Relaxed structures from a DFT study of the aqueous cleavage of the Si-N bond of Si(OH)3-NH2 (a cluster model of silicon nitride) by OH⁻; 4 further explicit waters

They can include metastable forms and fragments. Learned potentials proposed many of the starting structures.

The reactants' complex (14 H, 1 N, 8 O and 1 Si atoms, charge -1, singlet), relaxed in B3LYP-D4 in a continuum of water:
24
pbc="F F F"
O 1.158 -0.744 -0.887
Si -0.335 -0.961 -1.385
O -1.252 0.404 -1.565
O -0.443 -1.569 -2.939
N -1.183 -1.985 -0.244
O -1.34 1.883 0.753
O 2.276 1.562 -1.444
O 1.477 -0.363 1.734
O 1.397 2.348 1.074
O -1.355 -0.549 2.107
H -1.37 -1.126 1.282
H -1.312 0.98 -0.762
H 0.108 -2.341 -3.129
H -0.675 -2.828 0.032
H -2.123 -2.268 -0.525
H -0.394 2.143 0.868
H 1.8 1.943 -2.197
H 1.84 0.661 -1.285
H 1.371 -0.552 0.753
H 0.572 -0.472 2.087
H 1.492 1.44 1.448
H 1.721 2.23 0.15
H -1.444 1.105 1.346
H -1.988 -0.942 2.727

The products' complex (14 H, 1 N, 8 O and 1 Si atoms, charge -1, singlet), relaxed in B3LYP-D4 in a continuum of water:
24
pbc="F F F"
O -0.31 1.47 -0.162
Si -0.596 -0.103 -0.602
O -1.127 -0.784 0.847
O -1.854 -0.072 -1.657
N -4.111 1.169 -0.778
O 2.121 1.526 1.213
O 1.229 -0.834 2.463
O 1.989 -2.511 0.382
O 2.967 0.398 -1.19
O 0.666 -0.866 -1.192
H 0.514 1.608 0.361
H -1.361 -1.724 0.808
H -2.699 0.384 -1.338
H -4.06 1.335 0.23
H -4.25 2.083 -1.217
H 2.558 1.173 0.402
H 0.32 -0.758 2.103
H 1.899 0.722 1.738
H 2.913 -2.441 0.099
H 1.638 -1.481 1.841
H 2.072 -0.067 -1.256
H 2.971 1.049 -1.907
H 1.476 -1.909 -0.247
H -4.966 0.633 -0.943

An intermediate (14 H, 1 N, 8 O and 1 Si atoms, charge -1, singlet), relaxed in B3LYP-D4 in a continuum of water:
24
pbc="F F F"
O 1.669 -1.532 0.787
Si 0.505 -1.152 -0.512
O -0.634 -0.694 -1.815
O 0.936 -2.597 -1.3
N 1.306 0.395 -0.72
O 0.249 2.104 1.267
O -0.827 -1.282 0.561
O -1.805 1.713 -1.864
O -2.356 1.013 0.81
O 1.441 0.142 2.947
H 1.68 -2.469 1.026
H -1.409 -1.271 -1.857
H 0.472 -2.714 -2.141
H 1.155 0.887 -1.597
H 2.291 0.437 -0.467
H -0.702 1.864 1.246
H 0.63 1.547 0.531
H -0.552 -1.524 1.457
H -1.314 0.842 -1.878
H -1.111 2.389 -1.83
H -2.309 1.359 -0.109
H -1.875 0.153 0.746
H 1.004 0.899 2.5
H 1.557 -0.509 2.21

An intermediate (14 H, 1 N, 8 O and 1 Si atoms, charge -1, singlet), relaxed in B3LYP-D4 in a continuum of water:
24
pbc="F F F"
O 2.276 -2.323 -0.507
Si 1.383 -0.828 -0.454
O 2.16 -0.244 0.94
O 1.979 -0.355 -1.958
N 0.523 0.98 -0.472
O -0.091 -1.555 -0.279
O -1.838 0.973 -2.424
O -2.321 -0.226 -0.173
O 0.546 0.552 3.106
O -1.866 1.204 1.912
H 1.91 -3.011 0.066
H 2.811 -0.873 1.282
H 2.513 -1.047 -2.374
H 1.226 1.717 -0.563
H -0.006 1.175 0.383
H -0.958 -1.028 -0.225
H -0.137 1.089 -1.255
H -1.637 0.288 -3.077
H -3.098 -0.799 -0.116
H -2.101 0.642 1.084
H 1.125 0.277 2.362
H -0.307 0.798 2.677
H -1.986 2.127 1.646
H -2.105 0.467 -1.582

An intermediate (14 H, 1 N, 8 O and 1 Si atoms, charge -1, singlet), relaxed in B3LYP-D4 in a continuum of water:
24
pbc="F F F"
O 2.166 -0.568 1.225
Si 0.544 -0.846 0.614
O 0.847 -2.478 0.28
O 0.515 0.268 -0.565
N -1.382 -1.371 0.098
O -1.39 2.049 -0.643
O -0.181 -0.516 2.121
O -2.174 1.459 1.976
O -0.094 -0.495 -3.011
O 2.666 1.693 -0.803
H 0.569 -1.152 -3.267
H 1.78 -2.692 0.423
H -1.419 -1.689 -0.873
H -2.015 -0.572 0.172
H -1.772 -2.12 0.677
H -2.021 1.745 -1.312
H 2.602 0.174 0.778
H 0.482 -0.215 2.76
H -1.995 1.738 1.049
H -1.502 0.757 2.124
H 0.157 -0.229 -2.073
H -0.66 1.345 -0.63
H 1.797 1.17 -0.735
H 2.479 2.546 -0.385
